Relaxed structures from a DFT study of these cases:
- the reaction C5HF6O2* + H2O → Hhfac + OH* at a full inhibitor layer of hexafluoroacetylacetone (enol) (bound by Hhfac + NH2* → C5HO2F6* + NH3; 1.7 per nm²) on amorphous Si3N4 with 4.3 NH2 and 4.3 NH per nm²
- H2O adsorbed on a full inhibitor layer of hexafluoroacetylacetone (enol) (bound by Hhfac + NH2* → C5HO2F6* + NH3; 1.7 per nm²) on amorphous Si3N4 with 4.3 NH2 and 4.3 NH per nm²

They can include metastable forms and reference structures, such as a clean host or a free molecule. Learned potentials proposed many of the starting structures, and made any amorphous part.

A slab (C10F12H28N44O5Si31), relaxed in r2SCAN+rVV10 with the first 39 atoms held:
130
Lattice="10.7284 0 0 0.5929 10.8538 0 0 0 27.5" pbc="T T F"
H 2.188 4.547 6
H 5.754 2.33 6.18
H 10.494 4.261 6.169
H 3.997 7.335 6.398
H 6.981 8.052 6.417
H 3.483 2.948 6.589
H 6.258 10.457 6.727
H 5.228 4.859 6.786
Si 1.007 4.577 6.898
H 1.956 8.568 7.009
H 10.335 1.802 7.178
N 3.734 6.919 7.282
Si 5.192 1.868 7.478
N 3.711 2.662 7.536
N 8.811 6.255 7.483
H 2.967 10.382 7.474
N 5.474 0.144 7.553
H 8.732 0.884 7.605
H 11.187 8.916 7.608
N 0.959 6.191 7.706
Si 7.428 7.49 7.714
N 8.138 0.096 7.828
Si 4.791 5.75 7.882
Si 2.231 7.385 7.867
N 10.335 8.554 8.019
N 1.193 3.546 8.275
Si 10.277 6.88 8.401
N 3.258 10.443 8.433
Si 10.619 2.415 8.501
N 6.178 6.616 8.522
Si 6.697 0.455 8.707
N 6.376 2.136 8.839
Si 2.889 3.427 8.774
Si 9.291 9.658 8.783
Si 8.696 4.95 8.914
N 7.897 8.588 8.904
N 9.094 3.269 8.985
N 3.942 4.813 9.137
N 2.371 7.853 9.543
Si 2.262 0.798 9.614
N 0.538 1.129 9.554
Si 3.481 9.262 9.636
Si 7.497 3.029 9.839
N 9.799 5.971 9.785
N 7.269 4.739 9.881
N 3.081 2.264 9.998
N 4.979 8.644 10.029
Si 6.639 8.919 10.034
Si 6.42 6.196 10.21
N 7.103 10.529 10.343
N 9.645 10.501 10.319
Si 3.915 5.105 10.824
N 3.417 10.564 10.812
Si 10.527 0.249 10.892
Si 1.952 7.073 11.118
N 7.05 7.585 11.079
N 5.011 6.294 11.233
N 2.294 5.35 11.289
Si 10.031 5.737 11.439
N 7.794 2.469 11.462
Si 8.422 10.322 11.512
Si 3.665 2.454 11.621
N 4.639 3.805 11.614
Si 4.697 7.946 11.636
N 0.956 9.665 11.619
N 10.52 4.11 11.786
N 11.097 7.045 11.796
N 3.034 7.997 12.15
N 4.752 1.271 12.219
N 10.503 1.357 12.251
Si 9.44 2.77 12.271
Si 4.392 10.711 12.256
Si 1.43 4.254 12.391
N 8.941 8.839 12.399
H 5.063 4.066 12.496
N 8.673 5.961 12.466
Si 7.943 7.468 12.495
Si 10.633 8.572 12.479
Si 6.467 1.76 12.552
N 2.217 2.704 12.563
N 5.284 9.278 12.61
Si 2.146 9.368 12.844
N 7.415 0.384 12.886
Si 1.3 1.384 13.165
H 8.57 5.268 13.2
N 2.948 10.84 13.313
H 5.54 9.194 13.587
H 7.857 10.681 13.719
N 6.219 2.716 13.95
N 9.07 3.221 13.906
O 6.947 7.436 13.888
N 0.886 8.842 13.894
N 1.319 4.81 14.017
H 1.036 5.767 14.186
F 4.709 5.77 14.188
H 5.298 2.849 14.346
H 6.915 3.373 14.272
H 9.903 3.61 14.344
H 8.74 2.465 14.496
H 2.079 4.55 14.631
O 0.76 1.697 14.733
H 0.932 8.214 14.681
C 6.773 6.658 14.926
O 9.697 7.074 14.943
H 5.936 0.836 15.15
C 5.287 6.434 15.204
F 4.659 7.614 15.325
O 6.328 10.751 15.298
F 9.459 0.213 15.44
O 3.46 2.423 15.358
C 9.103 6.365 15.729
C 7.685 6.105 15.763
C 0.897 1.088 15.877
H 6.517 10.6 16.228
F 5.067 5.732 16.32
C 10.309 0.523 16.418
C 3.212 1.771 16.354
H 7.307 5.487 16.565
C 2.005 1.043 16.654
F 9.824 4.344 16.775
F 0.462 6.028 16.827
C 9.908 5.683 16.866
F 5.409 2.307 17.13
F 9.703 1.455 17.189
F 11.096 10.292 17.178
C 4.242 1.788 17.516
H 1.943 0.517 17.597
F 4.479 0.551 17.999
F 9.413 6.038 18.066
F 3.773 2.53 18.532

A slab (C10F12H28N44O5Si31), relaxed in r2SCAN+rVV10 with the first 39 atoms held:
130
Lattice="10.7284 0 0 0.5929 10.8538 0 0 0 27.5" pbc="T T F"
H 2.188 4.547 6
H 5.754 2.33 6.18
H 10.494 4.261 6.169
H 3.997 7.335 6.398
H 6.981 8.052 6.417
H 3.483 2.948 6.589
H 6.258 10.457 6.727
H 5.228 4.859 6.786
Si 1.007 4.577 6.898
H 1.956 8.568 7.009
H 10.335 1.802 7.178
N 3.734 6.919 7.282
Si 5.192 1.868 7.478
N 3.711 2.662 7.536
N 8.811 6.255 7.483
H 2.967 10.382 7.474
N 5.474 0.144 7.553
H 8.732 0.884 7.605
H 11.187 8.916 7.608
N 0.959 6.191 7.706
Si 7.428 7.49 7.714
N 8.138 0.096 7.828
Si 4.791 5.75 7.882
Si 2.231 7.385 7.867
N 10.335 8.554 8.019
N 1.193 3.546 8.275
Si 10.277 6.88 8.401
N 3.258 10.443 8.433
Si 10.619 2.415 8.501
N 6.178 6.616 8.522
Si 6.697 0.455 8.707
N 6.376 2.136 8.839
Si 2.889 3.427 8.774
Si 9.291 9.658 8.783
Si 8.696 4.95 8.914
N 7.897 8.588 8.904
N 9.094 3.269 8.985
N 3.942 4.813 9.137
N 2.371 7.853 9.543
Si 2.259 0.799 9.614
N 0.534 1.127 9.555
Si 3.482 9.259 9.63
Si 7.502 3.026 9.841
N 9.797 5.973 9.783
N 7.27 4.736 9.882
N 3.065 2.269 10.011
N 4.982 8.643 10.021
Si 6.642 8.916 10.035
Si 6.422 6.192 10.209
N 7.101 10.527 10.347
N 9.64 10.505 10.325
Si 3.916 5.101 10.828
N 3.422 10.561 10.804
Si 10.527 0.249 10.894
Si 1.952 7.066 11.116
N 7.057 7.58 11.075
N 5.013 6.292 11.23
N 2.295 5.348 11.292
Si 10.032 5.732 11.435
N 7.808 2.46 11.46
Si 8.417 10.323 11.519
Si 3.664 2.462 11.633
N 4.64 3.805 11.608
Si 4.695 7.94 11.621
N 0.957 9.661 11.607
N 10.528 4.101 11.76
N 11.095 7.045 11.79
N 3.036 7.992 12.144
N 4.759 1.273 12.222
Si 4.405 10.71 12.234
N 10.52 1.352 12.264
Si 9.457 2.773 12.272
Si 1.427 4.269 12.413
N 8.94 8.842 12.402
H 5.099 4.021 12.489
N 8.68 5.96 12.469
Si 7.944 7.466 12.495
Si 10.634 8.572 12.473
Si 6.476 1.777 12.555
N 2.231 2.721 12.614
N 5.289 9.272 12.596
Si 2.151 9.364 12.826
N 7.4 0.383 12.897
Si 1.316 1.38 13.176
H 8.578 5.27 13.206
N 2.962 10.829 13.292
H 5.47 9.133 13.581
N 6.224 2.873 13.835
H 7.921 10.704 13.752
N 9.113 3.226 13.912
O 6.923 7.435 13.871
N 0.892 8.851 13.886
N 1.233 4.879 13.995
H 0.871 5.816 14.11
H 7.011 3.38 14.217
F 4.728 5.668 14.245
H 9.941 3.654 14.327
H 8.813 2.473 14.521
H 5.501 2.651 14.507
H 0.942 8.217 14.668
O 0.849 1.65 14.787
H 1.849 4.634 14.766
C 6.755 6.684 14.931
O 9.645 7.169 14.91
C 5.271 6.432 15.198
F 4.597 7.594 15.218
F 9.379 0.258 15.411
O 3.724 1.7 15.429
F 5.85 10.241 15.553
C 9.085 6.47 15.731
C 0.908 0.851 15.82
C 7.675 6.177 15.787
H 2.976 3.236 16.034
C 3.36 0.717 16.061
C 2.019 0.347 16.415
C 10.253 0.541 16.385
F 5.066 5.825 16.379
O 2.561 3.997 16.472
H 7.316 5.579 16.611
C 5.103 10.678 16.592
H 3.292 4.498 16.842
F 9.901 4.503 16.79
F 0.464 6.251 16.808
C 9.93 5.842 16.868
F 9.784 1.625 17.033
F 10.859 10.373 17.247
H 2.474 10.474 17.201
F 4.686 9.604 17.272
F 5.315 0.534 17.39
F 9.429 6.191 18.069

A slab (C10F12H26N44O4Si31), relaxed in r2SCAN+rVV10 with the first 39 atoms held:
127
Lattice="10.7284 0 0 0.5929 10.8538 0 0 0 27.5" pbc="T T F"
H 2.188 4.547 6
H 5.754 2.33 6.18
H 10.494 4.261 6.169
H 3.997 7.335 6.398
H 6.981 8.052 6.417
H 3.483 2.948 6.589
H 6.258 10.457 6.727
H 5.228 4.859 6.786
Si 1.007 4.577 6.898
H 1.956 8.568 7.009
H 10.335 1.802 7.178
N 3.734 6.919 7.282
Si 5.192 1.868 7.478
N 3.711 2.662 7.536
N 8.811 6.255 7.483
H 2.967 10.382 7.474
N 5.474 0.144 7.553
H 8.732 0.884 7.605
H 11.187 8.916 7.608
N 0.959 6.191 7.706
Si 7.428 7.49 7.714
N 8.138 0.096 7.828
Si 4.791 5.75 7.882
Si 2.231 7.385 7.867
N 10.335 8.554 8.019
N 1.193 3.546 8.275
Si 10.277 6.88 8.401
N 3.258 10.443 8.433
Si 10.619 2.415 8.501
N 6.178 6.616 8.522
Si 6.697 0.455 8.707
N 6.376 2.136 8.839
Si 2.889 3.427 8.774
Si 9.291 9.658 8.783
Si 8.696 4.95 8.914
N 7.897 8.588 8.904
N 9.094 3.269 8.985
N 3.942 4.813 9.137
N 2.371 7.853 9.543
Si 2.26 0.798 9.613
N 0.535 1.127 9.553
Si 3.482 9.261 9.631
Si 7.5 3.027 9.841
N 9.799 5.971 9.785
N 7.27 4.737 9.882
N 3.073 2.264 10.001
N 4.982 8.645 10.024
Si 6.642 8.917 10.035
Si 6.422 6.193 10.21
N 7.101 10.529 10.347
N 9.64 10.503 10.323
Si 3.915 5.102 10.827
N 3.419 10.562 10.807
Si 10.525 0.249 10.891
Si 1.95 7.07 11.117
N 7.055 7.583 11.078
N 5.011 6.294 11.228
N 2.292 5.349 11.289
Si 10.03 5.737 11.441
N 7.804 2.462 11.46
Si 8.417 10.329 11.52
Si 3.665 2.456 11.624
N 4.631 3.806 11.609
Si 4.692 7.941 11.623
N 0.957 9.665 11.612
N 10.523 4.11 11.787
N 11.094 7.046 11.796
N 3.033 7.993 12.146
N 4.758 1.271 12.221
Si 4.401 10.711 12.24
N 10.507 1.354 12.254
Si 9.447 2.77 12.275
Si 1.433 4.255 12.396
N 8.941 8.847 12.404
H 5.096 4.018 12.489
N 8.673 5.963 12.468
Si 7.943 7.472 12.496
Si 10.633 8.575 12.476
Si 6.47 1.781 12.56
N 2.22 2.703 12.578
N 5.285 9.27 12.602
Si 2.149 9.366 12.833
N 7.401 0.389 12.899
Si 1.303 1.379 13.169
H 8.576 5.276 13.209
N 2.959 10.834 13.301
H 5.459 9.131 13.588
N 6.213 2.884 13.831
H 7.92 10.709 13.753
N 9.095 3.216 13.915
O 6.95 7.458 13.89
N 0.89 8.85 13.89
N 1.32 4.812 14.021
H 6.989 3.401 14.218
H 1.033 5.766 14.196
F 4.675 5.87 14.202
H 9.931 3.609 14.345
H 8.773 2.46 14.511
H 5.445 2.722 14.472
H 2.069 4.543 14.645
H 0.936 8.219 14.675
O 0.784 1.66 14.753
C 6.768 6.692 14.937
O 9.687 7.093 14.931
C 5.279 6.498 15.22
O 3.582 2.099 15.344
F 5.807 10.614 15.341
F 4.685 7.701 15.36
F 9.43 0.195 15.5
C 9.095 6.401 15.735
C 0.929 0.936 15.835
C 7.677 6.144 15.779
C 3.373 1.097 16.002
F 5.048 5.796 16.331
C 4.632 0.299 16.44
C 10.317 0.534 16.44
C 2.091 0.587 16.432
H 7.299 5.542 16.592
F 9.83 4.398 16.798
F 0.46 6.09 16.828
C 9.907 5.738 16.877
F 5.533 1.103 17.01
F 9.797 1.585 17.11
F 4.963 10.15 17.287
F 11.022 10.372 17.303
H 2.65 10.75 17.261
F 9.415 6.102 18.075

A slab (C5F6H26N44O3Si31), relaxed in r2SCAN+rVV10 with the first 39 atoms held:
115
Lattice="10.7284 0 0 0.5929 10.8538 0 0 0 27.5" pbc="T T F"
H 2.188 4.547 6
H 5.754 2.33 6.18
H 10.494 4.261 6.169
H 3.997 7.335 6.398
H 6.981 8.052 6.417
H 3.483 2.948 6.589
H 6.258 10.457 6.727
H 5.228 4.859 6.786
Si 1.007 4.577 6.898
H 1.956 8.568 7.009
H 10.335 1.802 7.178
N 3.734 6.919 7.282
Si 5.192 1.868 7.478
N 3.711 2.662 7.536
N 8.811 6.255 7.483
H 2.967 10.382 7.474
N 5.474 0.144 7.553
H 8.732 0.884 7.605
H 11.187 8.916 7.608
N 0.959 6.191 7.706
Si 7.428 7.49 7.714
N 8.138 0.096 7.828
Si 4.791 5.75 7.882
Si 2.231 7.385 7.867
N 10.335 8.554 8.019
N 1.193 3.546 8.275
Si 10.277 6.88 8.401
N 3.258 10.443 8.433
Si 10.619 2.415 8.501
N 6.178 6.616 8.522
Si 6.697 0.455 8.707
N 6.376 2.136 8.839
Si 2.889 3.427 8.774
Si 9.291 9.658 8.783
Si 8.696 4.95 8.914
N 7.897 8.588 8.904
N 9.094 3.269 8.985
N 3.942 4.813 9.137
N 2.371 7.853 9.543
Si 2.256 0.798 9.613
N 0.534 1.131 9.558
Si 3.479 9.264 9.635
Si 7.5 3.027 9.839
N 9.804 5.962 9.784
N 7.271 4.737 9.885
N 3.082 2.258 9.99
N 4.979 8.649 10.032
Si 6.64 8.918 10.035
Si 6.42 6.194 10.209
N 7.103 10.528 10.348
N 9.645 10.503 10.325
Si 3.922 5.102 10.825
N 3.413 10.564 10.809
Si 10.532 0.252 10.905
Si 1.95 7.076 11.121
N 7.058 7.581 11.073
N 5.01 6.298 11.233
N 2.302 5.352 11.301
Si 10.033 5.732 11.44
N 7.802 2.453 11.456
Si 8.422 10.327 11.517
Si 3.674 2.453 11.607
N 4.654 3.798 11.585
Si 4.681 7.947 11.63
N 0.955 9.659 11.616
N 10.523 4.108 11.811
N 11.09 7.044 11.787
N 4.754 1.266 12.225
N 3.026 7.999 12.157
N 10.514 1.348 12.269
Si 9.452 2.748 12.279
Si 4.375 10.712 12.256
Si 1.443 4.241 12.382
N 8.935 8.843 12.407
Si 6.466 1.77 12.543
H 5.115 4.012 12.466
N 8.678 5.963 12.469
Si 7.941 7.469 12.49
Si 10.63 8.57 12.472
N 2.248 2.71 12.563
N 5.279 9.273 12.616
N 7.404 0.388 12.901
Si 2.133 9.376 12.857
H 8.536 5.258 13.184
Si 1.305 1.412 13.25
N 2.949 10.835 13.321
H 5.394 9.117 13.61
H 7.897 10.686 13.738
N 6.216 2.885 13.818
N 9.06 3.192 13.917
O 6.952 7.437 13.893
N 0.866 8.838 13.891
N 1.319 4.793 14.032
H 7.018 3.36 14.212
H 0.824 5.669 14.171
F 4.662 5.86 14.18
H 9.874 3.628 14.34
H 8.829 2.399 14.507
H 5.475 2.708 14.478
H 2.208 4.865 14.516
H 0.909 8.23 14.692
O 0.903 1.824 14.779
H 1.014 2.773 14.938
C 6.765 6.656 14.925
O 9.708 7.002 14.965
C 5.274 6.468 15.207
F 4.688 7.669 15.371
C 9.084 6.316 15.75
C 7.662 6.089 15.769
F 5.037 5.744 16.305
H 7.266 5.482 16.57
F 9.761 4.275 16.784
C 9.858 5.614 16.897
F 0.417 5.942 16.886
F 9.344 5.956 18.091

A slab (C5F6H26N44O3Si31), relaxed in r2SCAN+rVV10 with the first 39 atoms held:
115
Lattice="10.7284 0 0 0.5929 10.8538 0 0 0 27.5" pbc="T T F"
H 2.188 4.547 6
H 5.754 2.33 6.18
H 10.494 4.26 6.169
H 3.997 7.335 6.398
H 6.981 8.052 6.418
H 3.483 2.948 6.589
H 6.258 10.457 6.727
H 5.228 4.858 6.786
Si 1.007 4.578 6.898
H 1.956 8.568 7.009
H 10.335 1.802 7.178
N 3.734 6.919 7.282
Si 5.192 1.868 7.478
N 3.711 2.662 7.536
N 8.811 6.255 7.483
H 2.967 10.382 7.474
N 5.474 0.144 7.553
H 8.732 0.884 7.606
H 11.187 8.916 7.608
N 0.959 6.191 7.706
Si 7.428 7.49 7.714
N 8.138 0.096 7.828
Si 4.791 5.75 7.882
Si 2.231 7.385 7.867
N 10.335 8.554 8.019
N 1.193 3.546 8.275
Si 10.277 6.88 8.401
N 3.258 10.443 8.433
Si 10.619 2.415 8.501
N 6.178 6.616 8.522
Si 6.696 0.455 8.708
N 6.376 2.136 8.839
Si 2.89 3.427 8.774
Si 9.291 9.658 8.783
Si 8.696 4.95 8.914
N 7.897 8.588 8.904
N 9.094 3.269 8.985
N 3.942 4.813 9.137
N 2.371 7.853 9.543
N 0.534 1.125 9.549
Si 2.257 0.799 9.613
Si 3.48 9.263 9.634
Si 7.5 3.027 9.838
N 9.798 5.97 9.784
N 7.27 4.736 9.883
N 3.07 2.266 10.004
N 4.981 8.648 10.03
Si 6.642 8.916 10.036
Si 6.421 6.192 10.208
N 7.101 10.528 10.349
N 9.643 10.499 10.324
Si 3.916 5.101 10.826
N 3.417 10.564 10.809
Si 10.529 0.252 10.895
Si 1.951 7.07 11.117
N 7.059 7.579 11.074
N 5.01 6.294 11.228
N 2.294 5.348 11.289
Si 10.035 5.734 11.437
N 7.801 2.458 11.456
Si 8.42 10.327 11.518
Si 3.654 2.456 11.631
N 4.632 3.801 11.605
Si 4.687 7.942 11.626
N 0.959 9.665 11.616
N 10.526 4.107 11.779
N 11.094 7.047 11.787
N 4.751 1.272 12.236
N 10.505 1.356 12.248
N 3.031 7.994 12.151
Si 4.388 10.709 12.249
Si 9.454 2.764 12.268
Si 1.434 4.251 12.397
N 8.937 8.845 12.407
Si 6.469 1.776 12.544
H 5.102 4.022 12.479
N 8.682 5.962 12.471
Si 7.945 7.467 12.491
Si 10.633 8.574 12.471
N 2.225 2.704 12.602
N 5.286 9.269 12.61
Si 2.144 9.369 12.847
N 7.4 0.388 12.899
Si 1.278 1.381 13.23
H 8.578 5.272 13.207
N 2.965 10.827 13.32
H 5.415 9.115 13.602
H 7.904 10.689 13.74
N 6.241 2.896 13.819
N 9.111 3.201 13.917
O 6.949 7.436 13.891
N 0.878 8.839 13.889
N 1.291 4.86 14.004
H 1.017 5.826 14.126
H 7.053 3.368 14.197
F 4.667 5.849 14.155
H 9.955 3.608 14.321
H 8.875 2.408 14.504
H 5.509 2.731 14.491
H 2.025 4.62 14.655
H 0.916 8.22 14.682
O 0.778 1.657 14.768
C 6.77 6.636 14.911
O 9.68 7.096 14.969
C 5.283 6.427 15.191
H 1.283 1.155 15.412
F 4.693 7.622 15.396
C 7.679 6.072 15.743
C 9.092 6.357 15.732
F 5.058 5.672 16.272
H 7.301 5.438 16.533
F 9.796 4.34 16.802
F 0.447 6.014 16.836
C 9.891 5.677 16.874
F 9.395 6.053 18.07
